Relaxed point defects in Bi2Se3O10 (C2/c)

Each is one defect in a periodic cell, named by the atoms that it adds and removes. Nearby atoms may have rearranged, and its site needn't be the most stable one. Unless it was free, the lattice is the bulk crystal's, which may come from another functional.

Mo in place of one Bi atom (Bi11MoO60Se18, atomic moments summing to 0.9 μB), loosely relaxed in HSE06:
90
Lattice="-4.8414 3.7838 -7.4423 3.1583 -7.5676 -7.4482 -7.9997 -11.3514 0.0059" pbc="T T T"
Mo -7.813 -13.63 -13.767
O -4.48 -8.594 -13.199
Se -2.344 -4.528 -13.179
O -9.045 -12.202 -12.8
O -9.037 -14.94 -12.73
Bi -5.712 -10.206 -12.353
O -6.583 -13.491 -12.154
O -5.874 -5.938 -12.105
O -2.497 -5.539 -11.898
Se -9.427 -11.678 -11.251
O -6.395 -8.358 -11.184
Se -5.739 -14.524 -11.087
O -8.148 -10.47 -11.056
Se -5.191 -7.087 -11.069
O -0.043 -6.975 -10.88
O -3.775 -9.846 -10.798
O -3.811 -1.935 -10.664
O -8.771 -12.856 -10.23
Bi -0.854 -5.039 -10.063
Bi -8.696 -8.688 -9.919
O -5.357 -3.762 -9.782
O -5.424 -11.526 -9.742
O -6.383 -14.177 -9.561
O -5.553 -6.494 -9.532
Se -4.052 -10.685 -9.413
Se -4.032 -2.887 -9.346
O -2.158 -6.593 -9.2
O -2.806 -11.686 -9.019
O -10.137 -10.118 -9.016
O -2.735 -3.822 -8.999
Bi 0.785 -8.666 -8.696
Bi -6.96 -5.104 -8.648
Bi -7.381 -12.478 -8.519
O -7.448 -9.554 -8.296
O -7.437 -1.66 -8.337
O 0.361 -5.515 -8.248
O -4.196 -9.704 -8.103
O -7.687 -7.081 -7.961
O -4.299 -2.054 -7.956
O -4.302 -17.203 -7.883
Se -2.782 -14.422 -7.716
Se -2.744 -7.031 -7.671
O -0.022 -10.563 -7.576
O -0.153 -3.024 -7.577
Se -2.778 0.547 -7.6
O -1.645 -0.796 -7.384
O -1.589 -8.286 -7.327
Se -7.01 -15.648 -7.242
Se -6.84 -8.37 -7.203
O -10.176 -7.207 -7.19
Se -6.935 -0.506 -7.217
O -5.241 2.257 -7.144
O -9.99 -4.429 -6.953
O -5.317 -5.554 -6.948
O -5.509 -13.153 -6.794
O -2.152 -13.263 -6.658
O -2.156 -5.832 -6.619
Bi -2.363 -10.206 -6.421
O -10.267 -9.81 -6.372
Bi -2.47 -2.625 -6.363
O -6.78 -11.059 -5.968
O 1.15 -7.425 -5.985
O -7.076 -3.952 -5.956
O -7.771 -8.497 -5.801
O 0.38 -4.701 -5.719
Se -5.664 -4.706 -5.573
Se -5.597 -12.117 -5.523
O -3.567 -8.593 -5.49
O -3.651 -1.002 -5.445
O -4.169 -11.359 -5.239
O -4.44 -3.688 -5.192
Bi -0.805 -6.358 -4.889
Bi -8.718 -10.202 -4.72
O -1.134 -2.036 -4.617
O -5.823 -5.683 -4.265
O -5.957 -12.823 -4.087
Se -4.191 -8.222 -3.96
O -1.657 -4.514 -3.917
Se -4.327 -0.643 -3.937
O -9.754 -8.432 -3.833
O -3.124 -6.88 -3.631
Se -0.539 -3.212 -3.556
O -7.058 -9.483 -3.113
O -3.532 -9.397 -2.931
O -3.757 -1.849 -2.891
Bi -3.971 -5.045 -2.642
O -8.664 -11.22 -2.26
O -1.185 -2.771 -2.054
Se -7.146 -10.592 -1.854
O -4.934 -6.775 -1.631

Mo in place of one Bi atom (Bi11MoO60Se18, charge -1), loosely relaxed in HSE06:
90
Lattice="-4.8414 3.7838 -7.4423 3.1583 -7.5676 -7.4482 -7.9997 -11.3514 0.0059" pbc="T T T"
Se -2.412 -4.152 -13.303
O -8.449 -12.627 -13.005
O -4.402 -8.32 -13.025
Bi -5.627 -9.962 -12.205
O -5.949 -13.49 -12.062
O -2.223 -5.199 -11.987
O -6.201 -5.641 -11.879
Se -9.053 -12.026 -11.508
O -7.994 -10.703 -11.291
O -6.608 -8.105 -11.255
Se -5.576 -6.807 -10.827
O -3.774 -2.237 -10.769
O -8.457 -13.2 -10.439
O -3.994 -9.248 -10.344
Bi -0.807 -5.019 -10.164
Bi -9.077 -8.794 -10.136
O -5.445 -3.904 -9.762
O -5.444 -11.299 -9.698
O -5.943 -14.134 -9.463
Se -4.072 -3.069 -9.385
O -9.683 -10.7 -9.298
O -11.045 -8.231 -9.271
O -6.262 -6.472 -9.289
Se -4.183 -10.38 -9.175
O -1.931 -6.683 -9.236
O -2.834 -4.071 -9.003
O -2.814 -11.234 -8.897
Bi -7.29 -12.607 -8.604
Bi 0.678 -8.671 -8.61
Bi -7.294 -4.723 -8.559
O 0.641 -5.636 -8.327
O -7.767 -8.929 -8.247
O -4.316 -2.154 -8.052
O -7.515 -1.64 -8.114
O -10.657 -5.595 -7.972
Se -2.601 0.319 -7.868
Se -2.777 -6.933 -7.78
O -4.525 -9.683 -7.715
O -0.011 -3.179 -7.654
O -1.649 -1.106 -7.561
O -0.171 -10.534 -7.532
Se -2.607 -14.282 -7.351
O -1.864 -8.292 -7.256
Se -6.899 -15.795 -7.226
O -8.257 -6.493 -7.231
O -5.441 2.418 -7.218
O -5.327 -12.968 -7.069
Se -7.143 -7.925 -7.08
Se -6.981 -0.356 -7.115
O -5.566 -5.302 -6.882
O -9.998 -10.007 -6.734
O -2.135 -5.799 -6.7
O -9.33 -3.897 -6.633
O -2.198 -12.918 -6.428
Mo -10.106 -6.041 -6.423
Bi -2.471 -2.793 -6.367
Bi -2.677 -10.115 -6.205
O -10.763 -7.552 -6.191
O -7.136 -11.495 -5.981
O 0.73 -7.798 -5.98
O 0.405 -4.894 -5.753
Se -5.718 -12.254 -5.645
O -7.68 -8.547 -5.625
O -6.696 -3.339 -5.553
O -3.604 -1.064 -5.58
Se -5.612 -4.544 -5.42
O -3.869 -8.455 -5.293
O -4.562 -11.217 -5.1
O -4.126 -3.926 -5.06
Bi -0.829 -6.553 -4.948
Bi -8.831 -10.318 -4.695
O -1.184 -2.255 -4.627
O -5.852 -13.351 -4.434
O -5.9 -5.55 -4.163
Se -4.334 -0.576 -4.117
Se -4.458 -8.075 -3.754
O -1.606 -4.696 -3.775
O -9.65 -8.405 -3.716
O -3.204 0.71 -3.703
Se -8.536 -7.101 -3.511
Se -0.661 -3.312 -3.412
O -3.283 -6.845 -3.333
O -7.094 -9.919 -3.214
O -3.851 -1.722 -3.009
O -3.832 -9.28 -2.737
Bi -3.927 -4.88 -2.455
O -0.749 -0.326 -2.545
O -1.579 -2.938 -2.026
Se -7.419 -10.844 -1.822
O -5.158 -6.447 -1.452

Mo in place of one Bi atom (Bi11MoO60Se18, charge -2, atomic moments summing to 0.9 μB), loosely relaxed in HSE06:
90
Lattice="-4.8414 3.7838 -7.4423 3.1583 -7.5676 -7.4482 -7.9997 -11.3514 0.0059" pbc="T T T"
Se -2.448 -4.096 -13.258
O -4.423 -8.305 -13.053
O -8.55 -12.545 -13.047
Bi -5.673 -9.949 -12.245
O -5.926 -13.5 -12.014
O -2.267 -5.165 -11.955
O -6.172 -5.592 -11.901
Se -9.079 -11.997 -11.524
O -8.018 -10.671 -11.257
O -6.641 -8.04 -11.339
Se -5.587 -6.783 -10.849
O -3.83 -2.237 -10.716
O -8.461 -13.181 -10.459
O -4.011 -9.221 -10.267
Bi -0.817 -5.011 -10.171
Bi -9.081 -8.789 -10.092
O -5.42 -11.354 -9.729
O -5.511 -3.896 -9.687
O -5.966 -14.173 -9.432
O -9.799 -10.661 -9.284
O -1.928 -6.69 -9.265
O -6.289 -6.489 -9.315
Se -4.12 -3.093 -9.34
Se -4.171 -10.432 -9.184
O -11.025 -8.123 -9.229
O -2.791 -11.291 -8.965
O -2.869 -4.099 -8.999
Bi -7.277 -12.611 -8.638
Bi 0.741 -8.628 -8.608
Bi -7.483 -4.847 -8.543
O -7.686 -9.079 -8.274
O 0.605 -5.624 -8.294
O -7.462 -1.628 -8.143
O -10.558 -5.434 -8.012
O -4.299 -2.178 -7.993
Se -2.77 -6.998 -7.815
Se -2.633 0.346 -7.812
O -4.51 -9.834 -7.68
O -0.124 -10.522 -7.575
O -0.039 -3.156 -7.644
O -1.653 -1.075 -7.544
Se -2.552 -14.419 -7.392
O -1.863 -8.377 -7.363
O -8.312 -6.668 -7.384
Se -6.936 -15.778 -7.2
O -5.436 2.485 -7.175
Se -7.129 -7.995 -7.126
Se -6.956 -0.353 -7.132
O -5.349 -13.037 -7.042
O -5.736 -5.325 -6.817
O -9.99 -9.977 -6.706
O -2.138 -5.891 -6.703
O -2.182 -12.989 -6.495
O -9.271 -3.927 -6.548
Mo -10.145 -6.072 -6.376
Bi -2.449 -2.774 -6.362
Bi -2.624 -10.177 -6.227
O -10.932 -7.515 -6.112
O -7.081 -11.447 -5.984
O 0.69 -7.771 -5.965
O 0.344 -4.858 -5.73
Se -5.698 -12.262 -5.641
O -7.672 -8.559 -5.646
O -3.612 -1.07 -5.574
O -3.847 -8.479 -5.406
Se -5.65 -4.537 -5.379
O -6.662 -3.267 -5.422
O -4.495 -11.269 -5.119
O -4.116 -3.994 -5.112
Bi -0.867 -6.54 -4.897
Bi -8.79 -10.316 -4.65
O -1.157 -2.187 -4.614
O -5.882 -13.312 -4.394
O -5.906 -5.523 -4.093
Se -4.318 -0.595 -4.095
Se -4.445 -8.078 -3.878
O -1.64 -4.626 -3.77
O -9.627 -8.425 -3.702
O -3.207 0.715 -3.712
Se -8.521 -7.107 -3.49
O -3.282 -6.83 -3.481
Se -0.614 -3.286 -3.439
O -7.03 -9.828 -3.218
O -3.787 -1.74 -3.008
O -3.814 -9.303 -2.888
Bi -3.93 -4.918 -2.481
O -0.716 -0.152 -2.48
O -1.395 -2.844 -2
Se -7.339 -10.681 -1.776
O -4.998 -6.583 -1.463

Mo in place of one Bi atom (Bi11MoO60Se18, charge -3), loosely relaxed in HSE06:
90
Lattice="-4.8414 3.7838 -7.4423 3.1583 -7.5676 -7.4482 -7.9997 -11.3514 0.0059" pbc="T T T"
O -6.31 -11.444 -14.071
Se -2.356 -4.136 -13.254
O -8.577 -12.659 -13.12
O -4.328 -8.415 -12.858
O -5.99 -13.41 -12.087
Bi -5.602 -10.107 -11.913
O -2.194 -5.179 -11.94
O -6.049 -5.753 -11.829
Se -9.169 -11.996 -11.647
O -8.196 -10.608 -11.555
O -6.516 -15.894 -11.131
O -6.539 -8.215 -11.077
O -0.037 -6.785 -11.096
Se -5.407 -14.58 -10.982
Se -5.496 -6.875 -10.75
O -3.765 -2.132 -10.673
O -8.474 -13.08 -10.546
O -3.861 -9.926 -10.476
Bi -9.045 -8.73 -10.235
Bi -0.809 -4.982 -10.045
O -5.456 -3.831 -9.784
O -6.024 -11.002 -9.748
O -5.945 -13.989 -9.501
O -9.59 -10.671 -9.31
O -11.004 -8.193 -9.292
Se -4.103 -3.005 -9.33
Se -4.115 -11.041 -9.217
O -2.046 -6.627 -9.243
O -6.194 -6.427 -9.231
O -2.878 -4.012 -8.935
Bi -7.315 -12.397 -8.747
O -2.243 -11.015 -8.711
Bi -7.357 -4.681 -8.726
Bi 0.773 -8.703 -8.54
O 0.653 -5.738 -8.347
O -7.89 -8.814 -8.246
O -10.648 -5.61 -8.059
O -4.414 -2.142 -7.975
O -7.58 -1.599 -7.995
Se -2.603 0.369 -7.931
O -4.372 -10.076 -7.829
Se -2.768 -7.016 -7.748
O -0.168 -3.356 -7.726
O -1.778 -1.111 -7.617
Se -6.967 -15.812 -7.269
Se -2.677 -14.192 -7.311
O 0.025 -10.482 -7.283
O -1.734 -8.304 -7.316
O -8.254 -6.41 -7.207
O -5.334 2.441 -7.176
O -5.45 -12.946 -7.086
Se -7.196 -7.857 -7.089
Se -6.912 -0.438 -6.931
O -5.385 -5.438 -6.765
O -10.001 -10.014 -6.744
O -2.146 -5.854 -6.676
Bi -2.517 -10.329 -6.541
Mo -10.121 -5.971 -6.482
O -2.255 -12.821 -6.446
Bi -2.533 -2.757 -6.336
O -10.732 -7.504 -6.208
O -7.14 -11.313 -6.009
O 0.79 -7.796 -5.965
O 0.471 -4.978 -5.757
Se -5.781 -12.182 -5.673
O -6.906 -3.593 -5.748
O -7.749 -8.469 -5.623
O -3.562 -0.961 -5.54
O -3.733 -8.496 -5.359
Se -5.632 -4.552 -5.417
O -4.538 -11.249 -5.143
O -4.292 -3.658 -5.044
Bi -0.832 -6.581 -4.949
Bi -8.854 -10.25 -4.701
O -1.177 -2.218 -4.636
O -6.011 -13.248 -4.449
Se -4.286 -0.533 -4.054
O -5.862 -5.441 -4.048
Se -4.372 -8.182 -3.854
O -1.573 -4.674 -3.892
Se -0.651 -3.31 -3.448
O -7.115 -9.894 -3.22
O -3.211 -7.05 -3.23
O -3.723 -1.669 -2.982
O -3.829 -9.443 -2.793
O -0.714 -0.358 -2.543
Bi -4.013 -4.769 -2.298
O -1.557 -2.991 -2.028
Se -7.405 -10.838 -1.833
O -5.216 -6.402 -1.434

W in place of one Bi atom (Bi11O60Se18W, charge +1), loosely relaxed in HSE06:
90
Lattice="-4.8414 3.7838 -7.4423 3.1583 -7.5676 -7.4482 -7.9997 -11.3514 0.0059" pbc="T T T"
W -7.83 -13.616 -13.814
O -4.432 -8.589 -13.196
Se -2.348 -4.527 -13.208
O -9.053 -14.88 -12.806
O -8.969 -12.168 -12.822
Bi -5.652 -10.152 -12.284
O -6.734 -13.595 -12.214
O -5.835 -5.893 -12.1
O -2.461 -5.505 -11.905
Se -9.39 -11.648 -11.263
O -6.368 -8.315 -11.194
Se -5.742 -14.555 -11.129
O -8.146 -10.423 -11.068
Se -5.156 -7.043 -11.063
O -0.061 -6.995 -10.855
O -3.777 -9.82 -10.776
O -3.803 -1.906 -10.651
O -8.734 -12.818 -10.24
Bi -0.871 -5.06 -10.016
Bi -8.685 -8.658 -9.891
O -5.457 -11.475 -9.758
O -5.327 -3.763 -9.797
O -6.321 -14.145 -9.617
O -5.534 -6.482 -9.522
Se -4.057 -10.688 -9.4
Se -4.017 -2.872 -9.344
O -2.197 -6.586 -9.187
O -2.843 -11.739 -9.056
O -10.114 -10.123 -9.016
O -2.707 -3.789 -8.993
Bi 0.717 -8.692 -8.703
Bi -6.931 -5.081 -8.65
Bi -7.375 -12.474 -8.495
O -7.437 -9.54 -8.285
O -7.439 -1.675 -8.335
O 0.366 -5.543 -8.233
O -4.179 -9.728 -8.076
O -7.644 -7.059 -7.917
O -4.302 -2.058 -7.945
O -4.318 -17.288 -7.774
Se -2.797 -14.383 -7.755
Se -2.763 -7.04 -7.65
O -0.038 -10.581 -7.584
O -0.14 -3.045 -7.617
Se -2.764 0.531 -7.615
O -1.628 -0.802 -7.385
O -1.596 -8.298 -7.339
Se -7.008 -15.663 -7.236
Se -6.829 -8.37 -7.176
O -10.149 -7.249 -7.222
Se -6.923 -0.509 -7.237
O -5.231 2.249 -7.159
O -10.065 -4.533 -7.092
O -5.257 -5.463 -6.994
O -5.513 -13.174 -6.758
O -2.132 -13.319 -6.654
O -2.161 -5.847 -6.603
Bi -2.354 -10.198 -6.386
O -10.266 -9.827 -6.369
Bi -2.492 -2.637 -6.356
O -6.789 -11.067 -5.986
O 1.151 -7.423 -6.003
O -7.113 -4.031 -5.891
O -7.788 -8.512 -5.786
O 0.373 -4.691 -5.715
Se -5.643 -4.703 -5.58
Se -5.603 -12.114 -5.506
O -3.545 -8.581 -5.474
O -3.631 -0.988 -5.447
O -4.178 -11.352 -5.23
O -4.475 -3.629 -5.17
Bi -0.802 -6.362 -4.875
Bi -8.74 -10.239 -4.772
O -1.146 -2.036 -4.619
O -5.72 -5.745 -4.315
O -5.979 -12.781 -4.053
Se -4.168 -8.23 -3.937
O -1.672 -4.517 -3.925
Se -4.34 -0.65 -3.949
O -9.727 -8.467 -3.808
O -3.089 -6.898 -3.59
Se -0.556 -3.209 -3.554
O -7.012 -9.523 -3.033
O -3.502 -9.416 -2.926
O -3.794 -1.869 -2.9
Bi -3.934 -5.038 -2.669
O -8.685 -11.238 -2.25
O -1.219 -2.779 -2.058
Se -7.164 -10.679 -1.856
O -4.95 -6.763 -1.65

W in place of one Bi atom (Bi11O60Se18W, atomic moments summing to 0.9 μB), loosely relaxed in HSE06:
90
Lattice="-4.8414 3.7838 -7.4423 3.1583 -7.5676 -7.4482 -7.9997 -11.3514 0.0059" pbc="T T T"
W -7.747 -13.72 -13.707
O -4.469 -8.59 -13.201
Se -2.548 -4.384 -13.195
O -8.96 -12.213 -12.792
O -8.665 -14.941 -12.734
Bi -5.698 -10.194 -12.33
O -6.452 -13.469 -12.208
O -5.913 -5.962 -12.124
O -2.605 -5.339 -11.837
Se -9.374 -11.687 -11.248
Se -5.633 -14.505 -11.071
O -6.361 -8.365 -11.134
Se -5.166 -7.073 -11.096
O -8.126 -10.463 -11.038
O -0.042 -6.884 -11.024
O -3.753 -9.822 -10.793
O -3.751 -2.053 -10.769
O -8.72 -12.86 -10.215
Bi -0.885 -4.992 -10.141
Bi -8.664 -8.684 -9.853
O -5.43 -11.5 -9.784
O -5.402 -3.715 -9.752
O -6.283 -14.115 -9.574
O -5.457 -6.434 -9.565
Se -4.062 -10.666 -9.417
Se -4.015 -2.903 -9.39
O -2.106 -6.615 -9.28
O -2.826 -11.664 -8.994
O -10.136 -10.122 -9.009
O -2.769 -3.89 -8.991
Bi 0.722 -8.69 -8.643
Bi -6.918 -5.135 -8.635
Bi -7.353 -12.462 -8.489
O -7.457 -9.641 -8.25
O 0.357 -5.497 -8.31
O -7.443 -1.704 -8.325
O -4.253 -9.706 -8.1
O -7.541 -7.178 -8.013
O -4.226 -1.983 -8.047
Se -2.762 -7.045 -7.774
O -4.272 -17.312 -7.68
Se -2.806 -14.421 -7.66
O -0.079 -10.616 -7.626
O -0.143 -3.02 -7.588
Se -2.749 0.552 -7.581
O -1.673 -8.353 -7.444
O -1.609 -0.783 -7.376
Se -7.024 -15.67 -7.268
O -10.012 -7.165 -7.302
Se -6.788 -8.468 -7.171
Se -6.95 -0.52 -7.236
O -5.383 2.241 -7.074
O -5.315 -5.592 -6.917
O -10.005 -4.435 -6.94
O -5.496 -13.141 -6.757
O -2.159 -5.883 -6.691
O -2.167 -13.25 -6.619
Bi -2.414 -10.227 -6.427
O -10.197 -9.792 -6.373
Bi -2.458 -2.618 -6.372
O 0.707 -7.692 -6.114
O -7.06 -3.943 -5.965
O -6.795 -11.064 -5.925
O -7.745 -8.504 -5.778
O 0.37 -4.763 -5.754
Se -5.659 -4.705 -5.565
Se -5.606 -12.117 -5.477
O -3.549 -8.576 -5.476
O -3.65 -0.986 -5.515
O -4.191 -11.334 -5.187
O -4.425 -3.692 -5.209
Bi -0.884 -6.379 -4.917
Bi -8.752 -10.192 -4.702
O -1.13 -2.018 -4.63
O -5.835 -5.655 -4.237
O -5.965 -12.83 -4.047
Se -4.318 -0.586 -4.007
Se -4.198 -8.25 -3.942
O -1.697 -4.48 -3.933
O -9.672 -8.389 -3.799
O -3.175 -6.881 -3.605
Se -0.569 -3.206 -3.555
O -3.76 -1.78 -2.958
O -7.005 -9.491 -2.949
O -3.508 -9.408 -2.915
Bi -3.994 -5.053 -2.61
O -8.699 -11.182 -2.162
O -1.202 -2.758 -2.053
Se -7.156 -10.654 -1.773
O -5.001 -6.753 -1.602

W in place of one Bi atom (Bi11O60Se18W, charge -1), loosely relaxed in HSE06:
90
Lattice="-4.8414 3.7838 -7.4423 3.1583 -7.5676 -7.4482 -7.9997 -11.3514 0.0059" pbc="T T T"
Se -2.405 -4.146 -13.305
O -8.445 -12.618 -13.005
O -4.409 -8.312 -13.025
Bi -5.629 -9.955 -12.196
O -5.955 -13.484 -12.067
O -2.217 -5.197 -11.991
O -6.203 -5.637 -11.88
Se -9.048 -12.019 -11.503
O -7.992 -10.696 -11.29
O -6.61 -8.099 -11.253
Se -5.577 -6.801 -10.826
O -3.774 -2.228 -10.756
O -8.451 -13.195 -10.439
O -3.998 -9.242 -10.336
Bi -0.807 -5.017 -10.173
Bi -9.085 -8.788 -10.132
O -5.455 -3.895 -9.77
O -5.457 -11.289 -9.699
O -5.934 -14.121 -9.466
Se -4.075 -3.072 -9.381
O -9.679 -10.7 -9.3
O -11.048 -8.229 -9.275
O -6.265 -6.464 -9.289
Se -4.188 -10.383 -9.175
O -1.921 -6.688 -9.238
O -2.846 -4.089 -9.011
O -2.824 -11.247 -8.907
Bi -7.294 -12.608 -8.599
Bi 0.689 -8.665 -8.614
Bi -7.298 -4.71 -8.578
O 0.647 -5.641 -8.327
O -7.767 -8.92 -8.241
O -7.506 -1.642 -8.114
O -10.686 -5.57 -8.009
O -4.321 -2.173 -8.038
Se -2.596 0.312 -7.868
Se -2.772 -6.932 -7.784
O -4.526 -9.691 -7.711
O -0.006 -3.184 -7.657
O -1.656 -1.127 -7.583
O -0.171 -10.537 -7.542
Se -2.608 -14.296 -7.357
O -1.867 -8.293 -7.255
Se -6.893 -15.798 -7.23
O -8.28 -6.488 -7.221
O -5.443 2.419 -7.218
O -5.327 -12.969 -7.066
Se -7.146 -7.922 -7.071
Se -6.981 -0.353 -7.114
O -5.585 -5.284 -6.889
O -9.974 -10.033 -6.732
O -2.128 -5.799 -6.705
O -9.339 -3.922 -6.617
O -2.191 -12.933 -6.434
W -10.107 -6.032 -6.424
Bi -2.47 -2.801 -6.364
Bi -2.681 -10.112 -6.205
O -10.793 -7.576 -6.191
O -7.137 -11.498 -5.974
O 0.733 -7.803 -5.975
O 0.413 -4.894 -5.752
Se -5.718 -12.256 -5.642
O -7.672 -8.547 -5.618
O -3.602 -1.069 -5.583
O -6.691 -3.322 -5.53
Se -5.619 -4.541 -5.419
O -3.879 -8.453 -5.3
O -4.562 -11.219 -5.097
O -4.125 -3.94 -5.059
Bi -0.822 -6.551 -4.953
Bi -8.829 -10.324 -4.674
O -1.181 -2.251 -4.626
O -5.849 -13.354 -4.431
O -5.91 -5.56 -4.173
Se -4.33 -0.58 -4.119
Se -4.462 -8.076 -3.758
O -1.607 -4.691 -3.776
O -9.647 -8.401 -3.707
O -3.202 0.708 -3.706
Se -8.536 -7.098 -3.511
Se -0.656 -3.31 -3.414
O -3.282 -6.849 -3.335
O -7.093 -9.909 -3.202
O -3.845 -1.726 -3.011
O -3.824 -9.285 -2.754
Bi -3.917 -4.881 -2.453
O -0.747 -0.314 -2.542
O -1.568 -2.934 -2.025
Se -7.412 -10.831 -1.806
O -5.135 -6.463 -1.447

W in place of one Bi atom (Bi11O60Se18W, charge -2, atomic moments summing to 0.8 μB), loosely relaxed in HSE06:
90
Lattice="-4.8414 3.7838 -7.4423 3.1583 -7.5676 -7.4482 -7.9997 -11.3514 0.0059" pbc="T T T"
Se -2.46 -4.139 -13.251
O -8.437 -12.603 -12.994
O -4.458 -8.28 -13.028
Bi -5.648 -9.946 -12.208
O -5.933 -13.507 -12.083
O -6.185 -5.629 -11.916
O -2.261 -5.176 -11.921
Se -9.03 -12.027 -11.478
O -8 -10.68 -11.271
O -6.631 -8.084 -11.239
Se -5.582 -6.791 -10.839
O -3.799 -2.439 -10.731
O -8.381 -13.19 -10.441
O -4.019 -9.227 -10.331
Bi -9.092 -8.797 -10.112
Bi -0.802 -4.997 -10.133
O -5.8 -3.599 -9.812
O -5.433 -11.322 -9.742
O -5.898 -14.153 -9.476
Se -4.022 -3.386 -9.351
O -9.731 -10.703 -9.304
O -11.066 -8.226 -9.263
O -2.008 -6.617 -9.277
O -6.246 -6.379 -9.317
Se -4.19 -10.391 -9.193
O -2.812 -11.237 -8.937
O -2.335 -3.754 -8.936
Bi -7.342 -4.612 -8.659
Bi -7.232 -12.633 -8.581
Bi 0.663 -8.639 -8.609
O -7.738 -8.951 -8.259
O 0.632 -5.631 -8.253
O -7.547 -1.602 -8.121
O -10.681 -5.57 -7.996
O -4.252 -2.444 -7.98
Se -2.602 0.276 -7.85
Se -2.794 -6.932 -7.786
O -4.551 -9.745 -7.717
O -7.902 -14.504 -7.553
O -1.604 -1.115 -7.564
O -0.194 -10.503 -7.533
Se -2.601 -14.3 -7.374
O -1.871 -8.332 -7.379
O -8.343 -6.575 -7.223
O -5.477 2.437 -7.17
Se -6.861 -15.828 -7.132
O -5.265 -12.951 -7.073
Se -7.159 -7.924 -7.077
Se -7.011 -0.33 -7.116
O -5.654 -5.23 -6.928
O -10.001 -10.028 -6.736
O -2.164 -5.833 -6.697
O -9.353 -3.92 -6.588
Bi -2.449 -2.872 -6.487
O -2.206 -12.932 -6.443
W -10.1 -6.036 -6.413
Bi -2.639 -10.098 -6.256
O -10.856 -7.547 -6.175
O -7.101 -11.5 -5.996
O 0.686 -7.805 -5.918
O 0.417 -4.883 -5.666
Se -5.678 -12.243 -5.648
O -7.636 -8.597 -5.629
O -3.584 -1.122 -5.62
Se -5.643 -4.506 -5.451
O -6.677 -3.248 -5.512
O -3.86 -8.425 -5.391
O -4.537 -11.201 -5.093
O -4.126 -3.967 -5.097
Bi -8.838 -10.363 -4.668
Bi -0.801 -6.557 -4.745
O -1.166 -2.217 -4.586
O -5.826 -13.352 -4.448
O -5.965 -5.529 -4.215
Se -4.291 -0.622 -4.157
Se -4.492 -8.055 -3.867
O -9.581 -8.42 -3.731
O -1.655 -4.647 -3.733
O -3.178 0.655 -3.734
Se -8.488 -7.115 -3.526
O -3.363 -6.792 -3.438
Se -0.662 -3.274 -3.393
O -7.082 -9.906 -3.2
O -3.828 -1.762 -3.016
O -3.833 -9.236 -2.848
Bi -3.911 -4.833 -2.512
O -0.76 -0.267 -2.516
O -1.541 -2.893 -1.972
Se -7.408 -10.806 -1.795
O -5.102 -6.465 -1.45

W in place of one Bi atom (Bi11O60Se18W, charge -3), loosely relaxed in HSE06:
90
Lattice="-4.8414 3.7838 -7.4423 3.1583 -7.5676 -7.4482 -7.9997 -11.3514 0.0059" pbc="T T T"
O -6.311 -11.464 -14.05
Se -2.35 -4.131 -13.265
O -8.572 -12.647 -13.101
O -4.333 -8.401 -12.855
O -5.996 -13.403 -12.087
O -2.195 -5.18 -11.953
Bi -5.598 -10.091 -11.91
O -6.053 -5.74 -11.832
Se -9.164 -11.983 -11.624
O -8.19 -10.598 -11.542
O -6.509 -15.89 -11.113
O -6.538 -8.204 -11.077
O -0.039 -6.79 -11.104
Se -5.403 -14.577 -10.978
Se -5.504 -6.859 -10.748
O -3.757 -2.163 -10.7
O -8.464 -13.07 -10.531
O -3.862 -9.918 -10.466
Bi -9.051 -8.717 -10.225
Bi -0.819 -4.988 -10.06
O -5.469 -3.822 -9.783
O -6.018 -10.997 -9.738
O -5.929 -13.972 -9.499
O -9.588 -10.667 -9.309
O -11.001 -8.185 -9.284
O -2.051 -6.634 -9.255
Se -4.105 -3.008 -9.341
Se -4.124 -11.046 -9.219
O -6.215 -6.412 -9.235
O -2.891 -4.027 -8.937
Bi -7.383 -4.66 -8.755
Bi -7.312 -12.398 -8.729
O -2.238 -11.021 -8.709
Bi 0.786 -8.696 -8.551
O 0.642 -5.747 -8.357
O -7.883 -8.809 -8.238
O -10.692 -5.583 -8.079
O -4.404 -2.122 -8
O -7.574 -1.597 -7.99
Se -2.594 0.366 -7.925
O -4.37 -10.088 -7.824
Se -2.771 -7.018 -7.756
O -0.161 -3.356 -7.738
O -1.77 -1.121 -7.627
Se -6.968 -15.822 -7.284
Se -2.671 -14.206 -7.314
O 0.031 -10.479 -7.29
O -1.738 -8.306 -7.32
O -8.29 -6.407 -7.199
O -5.333 2.443 -7.186
O -5.453 -12.961 -7.072
Se -7.202 -7.847 -7.079
Se -6.908 -0.433 -6.929
O -9.975 -10.031 -6.74
O -2.147 -5.855 -6.688
O -5.406 -5.453 -6.741
Bi -2.51 -10.333 -6.546
W -10.131 -5.966 -6.469
O -2.247 -12.835 -6.45
Bi -2.527 -2.764 -6.345
O -10.768 -7.531 -6.193
O -7.133 -11.313 -5.998
O 0.792 -7.8 -5.98
O 0.468 -4.979 -5.769
Se -5.778 -12.187 -5.663
O -6.892 -3.567 -5.738
O -7.74 -8.464 -5.613
O -3.561 -0.97 -5.549
O -3.75 -8.504 -5.373
Se -5.635 -4.547 -5.405
O -4.528 -11.26 -5.141
Bi -0.825 -6.59 -4.964
O -4.277 -3.674 -5.044
Bi -8.847 -10.252 -4.68
O -1.172 -2.231 -4.645
O -6.011 -13.247 -4.432
Se -4.285 -0.541 -4.063
O -5.875 -5.418 -4.025
Se -4.385 -8.188 -3.87
O -1.563 -4.686 -3.888
Se -0.647 -3.317 -3.452
O -7.111 -9.883 -3.21
O -3.215 -7.065 -3.241
O -3.722 -1.675 -2.991
O -3.843 -9.449 -2.809
O -0.704 -0.352 -2.55
Bi -4.008 -4.762 -2.294
O -1.555 -2.991 -2.035
Se -7.398 -10.825 -1.818
O -5.185 -6.421 -1.426
